Relaxed structures from a DFT study of N on Si's site next to interstitial O in Si (Fd-3m)

They can include metastable forms, forms that only their symmetry keeps from distorting, and reference structures, such as a clean host or a free molecule. Many lattices were held, and may come from another functional. Learned potentials proposed many of the starting structures, and made any amorphous part.

A supercell with the defect (1 N, 1 O and 63 Si atoms, charge +1), relaxed in r2SCAN:
65
Lattice="10.8884 0 0 0 0 10.8885 0 -10.8885 0" pbc="T T T"
Si 6.061 -4.672 0.637
Si 0.714 -10.248 0.681
Si 3.391 -7.456 0.692
Si 8.828 -7.485 0.685
Si 0.73 -4.701 0.712
Si 8.845 -2.041 0.662
Si 6.021 -10.225 0.778
N 3.295 -1.945 0.788
Si 4.57 -3.203 1.884
Si 2.156 -0.834 1.928
Si 7.439 -6.074 2.029
Si 10.194 -3.394 2.044
Si 7.476 -0.689 2.034
Si 10.213 -8.869 2.056
Si 4.738 -8.797 2.083
Si 2.025 -6.116 2.058
Si 3.402 -10.247 3.369
Si 8.838 -10.224 3.404
Si 0.668 -7.493 3.416
Si 6.13 -7.474 3.402
Si 8.838 -4.767 3.395
Si 3.373 -4.701 3.353
Si 0.716 -2.067 3.368
Si 6.057 -2.014 3.351
Si 4.76 -6.12 4.71
Si 7.459 -3.407 4.721
Si 10.245 -0.682 4.728
Si 2.027 -8.868 4.76
Si 7.48 -8.853 4.762
Si 10.201 -6.124 4.77
Si 2.038 -3.397 4.777
Si 4.764 -0.663 4.767
Si 0.681 -10.224 6.135
Si 6.119 -10.21 6.14
Si 3.398 -7.485 6.145
Si 8.855 -7.512 6.117
Si 0.688 -4.769 6.133
Si 6.152 -4.836 6.059
Si 8.877 -2.054 6.096
Si 3.419 -2.042 6.125
Si 4.797 -3.49 7.373
Si 4.755 -8.884 7.542
Si 10.21 -8.853 7.492
Si 7.5 -6.163 7.472
Si 2.053 -6.073 7.535
Si 10.251 -3.411 7.512
Si 2.049 -0.691 7.496
Si 7.513 -0.688 7.459
Si 6.294 -2.292 8.681
Si 0.684 -7.477 8.843
Si 8.915 -4.84 8.821
Si 3.308 -10.23 8.949
Si 8.829 -10.207 8.852
Si 6.116 -7.49 8.855
Si 3.446 -4.668 8.91
Si 0.729 -2.014 8.913
O 5.194 -1.79 9.796
Si 7.428 -8.883 10.219
Si 2.003 -8.801 10.234
Si 4.764 -6.112 10.205
Si 10.265 -6.122 10.213
Si 7.6 -3.495 10.174
Si 10.202 -0.661 10.206
Si 2.197 -3.201 10.402
Si 4.348 -0.708 10.626

A supercell with the defect (1 N, 1 O and 63 Si atoms, charge +1), relaxed in HSE06:
65
Lattice="10.8884 0 0 0 0 10.8885 0 -10.8885 0" pbc="T T T"
Si 6.059 -4.671 0.635
Si 0.717 -10.25 0.68
Si 3.391 -7.455 0.692
Si 8.828 -7.486 0.685
Si 0.73 -4.7 0.713
Si 8.845 -2.041 0.663
Si 6.018 -10.228 0.782
N 3.297 -1.96 0.787
Si 4.562 -3.198 1.877
Si 2.162 -0.84 1.922
Si 7.438 -6.073 2.028
Si 10.194 -3.394 2.044
Si 7.476 -0.688 2.035
Si 10.215 -8.87 2.056
Si 4.737 -8.796 2.084
Si 2.025 -6.116 2.059
Si 6.054 -2.013 3.349
Si 3.404 -10.249 3.368
Si 8.838 -10.223 3.404
Si 0.668 -7.493 3.416
Si 6.13 -7.473 3.402
Si 8.837 -4.767 3.395
Si 3.371 -4.699 3.352
Si 0.717 -2.067 3.366
Si 4.758 -6.117 4.707
Si 7.458 -3.407 4.719
Si 10.246 -0.681 4.726
Si 2.028 -8.869 4.759
Si 7.48 -8.852 4.763
Si 10.201 -6.123 4.77
Si 2.038 -3.396 4.777
Si 4.764 -0.663 4.768
Si 0.68 -10.224 6.135
Si 6.119 -10.21 6.141
Si 3.4 -7.486 6.145
Si 8.854 -7.511 6.118
Si 0.689 -4.769 6.134
Si 6.151 -4.837 6.059
Si 8.879 -2.055 6.094
Si 3.419 -2.042 6.125
Si 4.797 -3.49 7.373
Si 4.753 -8.886 7.543
Si 10.21 -8.852 7.492
Si 7.499 -6.162 7.473
Si 2.055 -6.073 7.534
Si 10.253 -3.41 7.514
Si 2.049 -0.69 7.496
Si 7.516 -0.689 7.457
Si 6.293 -2.291 8.681
Si 0.683 -7.475 8.842
Si 8.915 -4.84 8.821
Si 8.829 -10.207 8.853
Si 6.116 -7.491 8.856
Si 3.446 -4.668 8.912
Si 0.732 -2.013 8.917
Si 3.304 -10.23 8.952
O 5.194 -1.788 9.793
Si 7.427 -8.885 10.22
Si 2.002 -8.799 10.234
Si 4.765 -6.113 10.204
Si 10.266 -6.12 10.214
Si 7.6 -3.494 10.174
Si 10.203 -0.661 10.206
Si 2.205 -3.197 10.41
Si 4.345 -0.715 10.628

A supercell with the defect (1 N, 1 O and 63 Si atoms, charge +1), relaxed in PBEsol:
65
Lattice="10.8884 0 0 0 0 10.8885 0 -10.8885 0" pbc="T T T"
Si 6.053 -4.664 0.638
Si 0.72 -10.251 0.682
Si 3.392 -7.451 0.691
Si 8.828 -7.483 0.687
Si 0.733 -4.698 0.711
Si 8.847 -2.039 0.661
Si 6.02 -10.231 0.779
N 3.291 -1.959 0.793
Si 4.553 -3.192 1.871
Si 2.157 -0.84 1.928
Si 7.436 -6.067 2.025
Si 10.192 -3.393 2.044
Si 7.477 -0.692 2.034
Si 10.214 -8.87 2.056
Si 4.736 -8.794 2.081
Si 2.023 -6.116 2.061
Si 3.374 -4.696 3.349
Si 6.049 -2.016 3.345
Si 3.401 -10.247 3.365
Si 8.838 -10.226 3.403
Si 0.667 -7.494 3.418
Si 6.134 -7.474 3.398
Si 8.836 -4.765 3.396
Si 0.715 -2.068 3.369
Si 4.759 -6.12 4.702
Si 7.455 -3.403 4.72
Si 10.246 -0.682 4.728
Si 2.028 -8.87 4.761
Si 7.481 -8.853 4.76
Si 10.2 -6.122 4.77
Si 2.039 -3.396 4.779
Si 4.765 -0.66 4.765
Si 0.683 -10.228 6.136
Si 6.118 -10.206 6.139
Si 3.398 -7.482 6.145
Si 8.857 -7.514 6.116
Si 0.687 -4.768 6.135
Si 6.155 -4.842 6.055
Si 8.878 -2.054 6.096
Si 3.422 -2.04 6.123
Si 4.795 -3.495 7.368
Si 4.752 -8.884 7.543
Si 10.213 -8.854 7.491
Si 7.501 -6.166 7.471
Si 2.057 -6.066 7.538
Si 10.253 -3.407 7.517
Si 2.05 -0.696 7.497
Si 7.515 -0.683 7.457
Si 6.301 -2.297 8.673
Si 0.686 -7.475 8.838
Si 8.917 -4.844 8.819
Si 8.83 -10.203 8.853
Si 6.116 -7.49 8.855
Si 3.443 -4.659 8.917
Si 0.736 -2.018 8.924
Si 3.306 -10.232 8.951
O 5.179 -1.818 9.798
Si 7.428 -8.883 10.221
Si 2.003 -8.797 10.236
Si 4.766 -6.111 10.202
Si 10.27 -6.122 10.214
Si 7.603 -3.498 10.178
Si 10.204 -0.659 10.204
Si 2.21 -3.192 10.42
Si 4.34 -0.712 10.632

A supercell with the defect (1 N, 1 O and 63 Si atoms, charge +1), relaxed in RPBE:
65
Lattice="10.8884 0 0 0 0 10.8885 0 -10.8885 0" pbc="T T T"
Si 6.058 -4.67 0.639
Si 0.714 -10.248 0.683
Si 3.391 -7.453 0.692
Si 8.827 -7.484 0.686
Si 0.729 -4.701 0.711
Si 8.846 -2.04 0.661
Si 6.022 -10.223 0.78
N 3.289 -1.954 0.794
Si 4.566 -3.205 1.884
Si 2.151 -0.831 1.934
Si 7.438 -6.07 2.026
Si 10.193 -3.393 2.043
Si 7.476 -0.691 2.034
Si 10.212 -8.869 2.056
Si 4.736 -8.793 2.084
Si 2.023 -6.116 2.061
Si 6.055 -2.018 3.35
Si 3.401 -10.245 3.369
Si 8.837 -10.225 3.403
Si 0.668 -7.494 3.417
Si 6.133 -7.473 3.4
Si 8.838 -4.766 3.394
Si 3.374 -4.701 3.354
Si 0.714 -2.066 3.37
Si 4.758 -6.121 4.707
Si 7.459 -3.405 4.72
Si 10.246 -0.681 4.727
Si 2.029 -8.868 4.762
Si 7.48 -8.853 4.761
Si 10.201 -6.123 4.77
Si 2.039 -3.396 4.779
Si 4.764 -0.662 4.766
Si 0.683 -10.226 6.137
Si 6.118 -10.208 6.14
Si 3.399 -7.484 6.146
Si 8.857 -7.514 6.116
Si 0.689 -4.77 6.134
Si 6.155 -4.842 6.055
Si 8.881 -2.055 6.093
Si 3.421 -2.041 6.125
Si 4.797 -3.495 7.368
Si 4.752 -8.886 7.543
Si 10.212 -8.854 7.492
Si 7.5 -6.166 7.472
Si 2.057 -6.071 7.536
Si 10.252 -3.409 7.513
Si 2.05 -0.694 7.497
Si 7.52 -0.684 7.453
Si 6.308 -2.296 8.666
Si 0.684 -7.475 8.84
Si 8.917 -4.844 8.819
Si 3.304 -10.224 8.949
Si 8.83 -10.205 8.854
Si 6.116 -7.49 8.855
Si 3.443 -4.666 8.912
Si 0.731 -2.019 8.917
O 5.188 -1.795 9.788
Si 7.428 -8.883 10.222
Si 2 -8.796 10.237
Si 4.764 -6.112 10.204
Si 10.266 -6.123 10.215
Si 7.604 -3.499 10.177
Si 10.203 -0.661 10.205
Si 2.197 -3.205 10.406
Si 4.343 -0.698 10.629
